Relaxed structures: I-42m V3S(110) on Fm-3m MgO(100)

3 cells of V3S(110) on 10 of MgO(100), with [1-1-3] along [01-2]; the film is strained by −0.3% and −2.4% in the plane and +1.4% along its normal. The learned potential PET-MAD placed the film on the substrate, for up to three pairs of terminations. DFT then relaxed up to 6 Å on each side of the interface, with the rest of the substrate held and the rest of the film rigid, and the same atoms of each slab alone.

The interface (90 Mg, 90 O, 24 S and 72 V atoms), relaxed in r2SCAN+rVV10:
276
Lattice="2.9591 8.8772 0 -8.8772 2.9591 0 0 0 44.8" pbc="T T F"
O -4.441 1.479 7.048
O -1.482 1.479 7.048
O -7.4 4.438 7.048
O -4.441 4.438 7.048
O -1.482 4.438 7.048
O 1.477 4.438 7.048
O -4.441 7.397 7.048
O -1.482 7.397 7.048
O 1.477 7.397 7.048
O -4.441 10.357 7.048
Mg -5.921 2.959 7.064
Mg -2.962 2.959 7.064
Mg -0.003 2.959 7.064
Mg -5.921 5.918 7.064
Mg -2.962 5.918 7.064
Mg -0.003 5.918 7.064
Mg -5.921 8.877 7.064
Mg -2.962 8.877 7.064
Mg -0.003 8.877 7.064
Mg 2.956 8.877 7.064
Mg -4.441 1.479 9.152
Mg -1.482 1.479 9.152
O -5.921 2.959 9.171
O -2.962 2.959 9.171
O -0.003 2.958 9.171
Mg -7.4 4.439 9.152
Mg -4.441 4.439 9.152
Mg -1.482 4.439 9.152
Mg 1.477 4.439 9.152
O -5.921 5.918 9.171
O -2.962 5.918 9.171
O -0.003 5.918 9.171
Mg -4.441 7.397 9.152
Mg -1.482 7.397 9.152
Mg 1.477 7.397 9.152
O -5.921 8.877 9.171
O -2.962 8.877 9.171
O -0.003 8.877 9.171
O 2.956 8.877 9.171
Mg -4.441 10.357 9.152
Mg -5.92 2.959 11.247
Mg -2.961 2.959 11.247
Mg -0.002 2.959 11.247
Mg -5.92 5.918 11.247
Mg -2.961 5.918 11.247
Mg -0.002 5.918 11.247
Mg -5.92 8.877 11.247
Mg -2.961 8.877 11.247
Mg -0.002 8.877 11.247
Mg 2.957 8.877 11.247
O -1.481 1.479 11.264
O -7.399 4.438 11.264
O -4.44 4.438 11.264
O -1.481 4.438 11.264
O 1.478 4.438 11.264
O -4.44 7.397 11.264
O -1.481 7.397 11.264
O 1.478 7.397 11.264
O -4.44 10.356 11.264
O -1.481 10.356 11.264
O 0 0 13.347
Mg -4.439 1.48 13.347
Mg -1.48 1.48 13.347
O -5.918 2.959 13.347
O -2.959 2.959 13.347
O 0 2.959 13.347
Mg -7.398 4.439 13.347
Mg -4.439 4.439 13.347
Mg -1.48 4.439 13.347
Mg 1.48 4.439 13.347
O -5.918 5.918 13.347
O -2.959 5.918 13.347
O 0 5.918 13.347
Mg -4.439 7.398 13.347
Mg -1.479 7.398 13.347
Mg 1.48 7.398 13.347
O -5.918 8.877 13.347
O -2.959 8.877 13.347
O 0 8.877 13.347
Mg -4.439 10.357 13.347
Mg 0 0 15.439
O -4.439 1.48 15.439
O -1.48 1.48 15.439
Mg -5.918 2.959 15.439
Mg -2.959 2.959 15.439
Mg 0 2.959 15.439
O -7.398 4.439 15.439
O -4.439 4.439 15.439
O -1.48 4.439 15.439
O 1.48 4.439 15.439
Mg -5.918 5.918 15.439
Mg -2.959 5.918 15.439
Mg 0 5.918 15.439
O -4.439 7.398 15.439
O -1.479 7.398 15.439
O 1.48 7.398 15.439
Mg -5.918 8.877 15.439
Mg -2.959 8.877 15.439
Mg 0 8.877 15.439
O -4.439 10.357 15.439
O 0 0 17.532
Mg -4.439 1.479 17.532
Mg -1.48 1.48 17.532
O -5.918 2.959 17.532
O -2.959 2.959 17.532
O 0 2.959 17.532
Mg -7.398 4.439 17.532
Mg -4.439 4.439 17.532
Mg -1.48 4.439 17.532
Mg 1.48 4.439 17.532
O -5.918 5.918 17.532
O -2.959 5.918 17.532
O 0 5.918 17.532
Mg -4.439 7.398 17.532
Mg -1.479 7.398 17.532
Mg 1.48 7.398 17.532
O -5.918 8.877 17.532
O -2.959 8.877 17.532
O 0 8.877 17.532
Mg -4.439 10.357 17.532
Mg 0.004 0.009 19.622
O -4.447 1.483 19.62
O -1.48 1.491 19.62
Mg -5.922 2.968 19.631
Mg -2.968 2.962 19.626
Mg 0.006 2.965 19.634
O -4.442 4.442 19.637
O -1.484 4.433 19.634
O -7.393 4.455 19.635
Mg -5.915 5.92 19.636
Mg -2.965 5.908 19.634
Mg 0.002 5.905 19.631
O -7.393 7.391 19.636
O -4.437 7.385 19.635
O -1.486 7.38 19.626
O 1.48 7.391 19.622
Mg -5.916 8.869 19.631
Mg -2.964 8.87 19.624
Mg -0.006 8.874 19.62
O -4.439 10.357 19.619
O 0.011 0.032 21.683
Mg -1.485 1.483 21.701
O -5.925 2.977 21.728
O -2.973 2.969 21.729
Mg -1.488 4.423 21.727
Mg -7.393 4.46 21.744
O -0.008 5.873 21.73
Mg -4.429 7.394 21.742
Mg -1.481 7.371 21.715
Mg 1.483 7.399 21.693
O -5.905 8.857 21.723
O -2.973 8.859 21.704
O -0.017 8.877 21.667
Mg -1.501 10.346 21.701
Mg -4.452 10.363 21.706
O 0.007 2.983 21.77
Mg -4.448 4.432 21.768
O -5.9 5.927 21.789
O -2.971 5.883 21.783
Mg -7.38 7.403 21.768
O -1.508 1.472 23.715
O -1.446 7.349 23.725
O 1.477 7.428 23.707
Mg -0.006 8.854 23.745
O -4.476 10.397 23.722
Mg -0.051 0.027 23.763
Mg -3.024 2.849 23.804
Mg -5.985 2.92 23.846
Mg 0.061 5.967 23.821
Mg -2.929 8.887 23.78
O -1.522 10.312 23.801
Mg -0.013 2.924 23.91
O -4.479 4.376 23.924
Mg -5.894 5.938 23.914
O -7.346 7.445 23.902
Mg -5.907 8.979 23.874
O -7.391 4.495 23.954
Mg -2.913 5.893 23.955
O -4.361 7.423 24.007
O -1.535 4.344 24.092
V -4.018 7.7 26.133
V -1.926 3.975 26.161
V -4.512 3.725 26.389
V -7.259 4.738 26.4
V -6.625 7.586 26.494
V -2.114 9.806 26.455
S -3.031 1.987 26.638
S -6.594 2.566 26.627
S 1.81 6.814 26.649
S 0.246 3.616 26.737
V 0.353 8.599 26.7
V -5.921 11.728 26.679
S -5.225 5.835 26.779
V -0.3 5.904 26.776
S -1.769 7.612 26.75
V -2.956 5.733 27.423
V -0.936 1.797 27.546
V -4.848 9.574 27.472
V -5.537 2.013 28.717
V -3.088 3.273 28.745
V -7.499 5.963 28.748
V -7.753 3.357 28.793
V -0.909 4.341 28.801
V -5.286 4.59 28.759
V 1.648 5.573 28.773
V -0.625 6.904 28.832
V -5.008 7.192 28.771
V 1.881 8.172 28.839
V -2.833 8.319 28.776
V -0.346 9.554 28.757
V -0.919 1.727 30.037
V -2.899 5.665 29.99
V -4.855 9.606 30.002
S -3.142 1.918 30.702
S -6.635 2.611 30.708
S 0.276 3.615 30.701
S -5.105 5.846 30.711
S 1.801 6.821 30.737
S -1.731 7.546 30.743
V -4.553 3.67 31.18
V -7.208 4.807 31.178
V -0.305 5.783 31.203
V -6.515 7.602 31.183
V 0.384 8.605 31.184
V -2.269 9.744 31.176
V -1.917 3.717 31.467
V -3.89 7.663 31.467
V -5.863 11.608 31.467
V -0.93 1.744 32.831
V -2.903 5.689 32.831
V -4.876 9.635 32.831
V -3.551 1.687 33.096
V -6.237 2.833 33.092
V 0.667 3.82 33.092
V -5.523 5.633 33.096
V 1.381 6.619 33.096
V -1.306 7.765 33.092
S -4.111 3.865 33.522
S -7.628 4.592 33.537
S -0.724 5.578 33.537
S -6.084 7.81 33.522
S 0.821 8.797 33.522
S -2.696 9.523 33.537
V -1.893 3.665 34.242
V -3.866 7.611 34.242
V -5.838 11.556 34.242
V -2.067 1.226 35.483
V 0.144 2.337 35.49
V -4.293 2.651 35.475
V -6.567 3.983 35.487
V 0.337 4.969 35.487
V -4.039 5.172 35.483
V -1.829 6.282 35.49
V -6.265 6.597 35.475
V 0.639 7.583 35.475
V -1.635 8.915 35.487
V -6.012 9.117 35.483
V -3.802 10.228 35.49
V -1.929 3.711 36.745
V -3.902 7.656 36.745
V -5.875 11.602 36.745
V -3.612 1.624 37.559
V -6.152 2.822 37.562
V 0.752 3.808 37.562
V -5.584 5.569 37.559
V 1.32 6.556 37.559
V -1.22 7.754 37.562
S -4.06 3.843 37.764
S -7.661 4.511 37.762
S -0.756 5.497 37.762
S -6.033 7.788 37.764
S 0.872 8.774 37.764
S -2.729 9.443 37.762
V -1.039 1.929 37.877
V -3.012 5.874 37.877
V -4.984 9.82 37.877

The strained slab of I-42m V3S(110) alone (24 S and 72 V atoms), relaxed in r2SCAN+rVV10:
96
Lattice="2.9591 8.8772 0 -8.8772 2.9591 0 0 0 25.6" pbc="T T F"
V -2.042 3.89 7.104
V -4.015 7.835 7.104
V 2.89 8.822 7.104
S -3.139 1.899 7.219
S -6.695 2.586 7.213
V -4.65 3.637 7.25
S 0.209 3.572 7.213
S -5.112 5.844 7.218
S 1.793 6.83 7.219
S -1.763 7.518 7.213
V -6.623 7.583 7.25
V 0.282 8.569 7.25
V -7.18 4.838 7.251
V -0.275 5.824 7.251
V -2.248 9.769 7.251
V -0.982 1.773 8.148
V -2.955 5.719 8.148
V -4.927 9.664 8.148
V -5.591 2.004 9.415
V -3.082 3.248 9.433
V -7.807 3.35 9.434
V -0.902 4.337 9.434
V -5.306 4.613 9.414
V 1.598 5.599 9.414
V -7.564 5.949 9.415
V -0.659 6.936 9.415
V -5.055 7.193 9.433
V 1.85 8.18 9.433
V -2.875 8.282 9.434
V -0.374 9.545 9.414
V -0.95 1.712 10.669
V -2.923 5.657 10.669
V -4.896 9.603 10.669
S -3.162 1.895 11.375
S -6.676 2.606 11.376
S 0.228 3.592 11.376
S -5.135 5.84 11.375
S 1.77 6.827 11.375
S -1.744 7.538 11.376
V -4.58 3.655 11.838
V -7.236 4.796 11.84
V -0.332 5.782 11.84
V -6.553 7.601 11.838
V 0.352 8.587 11.838
V -2.304 9.728 11.84
V -1.949 3.709 12.122
V -3.922 7.655 12.122
V -5.894 11.6 12.122
V -0.962 1.735 13.486
V -2.934 5.681 13.486
V -4.907 9.626 13.486
V -6.269 2.825 13.747
V 0.636 3.812 13.747
V -1.337 7.757 13.747
V -3.582 1.679 13.751
V -5.555 5.624 13.751
V 1.35 6.611 13.751
S -4.142 3.857 14.177
S -7.66 4.583 14.192
S -0.755 5.57 14.192
S -6.115 7.802 14.177
S 0.789 8.789 14.177
S -2.728 9.515 14.192
V -1.924 3.657 14.897
V -3.897 7.602 14.897
V -5.87 11.548 14.897
V -2.098 1.218 16.137
V 0.112 2.329 16.145
V -4.324 2.643 16.13
V -6.599 3.974 16.142
V 0.306 4.961 16.142
V -4.071 5.164 16.137
V -1.86 6.274 16.145
V -6.297 6.589 16.13
V 0.608 7.575 16.13
V -1.667 8.906 16.142
V -6.044 9.109 16.137
V -3.833 10.22 16.145
V -1.961 3.703 17.4
V -3.933 7.648 17.4
V -5.906 11.594 17.4
V -3.643 1.616 18.214
V -6.184 2.814 18.217
V 0.721 3.8 18.217
V -5.616 5.561 18.214
V 1.289 6.548 18.214
V -1.252 7.745 18.217
S -4.091 3.835 18.419
S -7.692 4.503 18.417
S -0.788 5.489 18.417
S -6.064 7.78 18.419
S 0.84 8.766 18.419
S -2.76 9.434 18.417
V -1.07 1.921 18.532
V -3.043 5.866 18.532
V -5.016 9.811 18.532
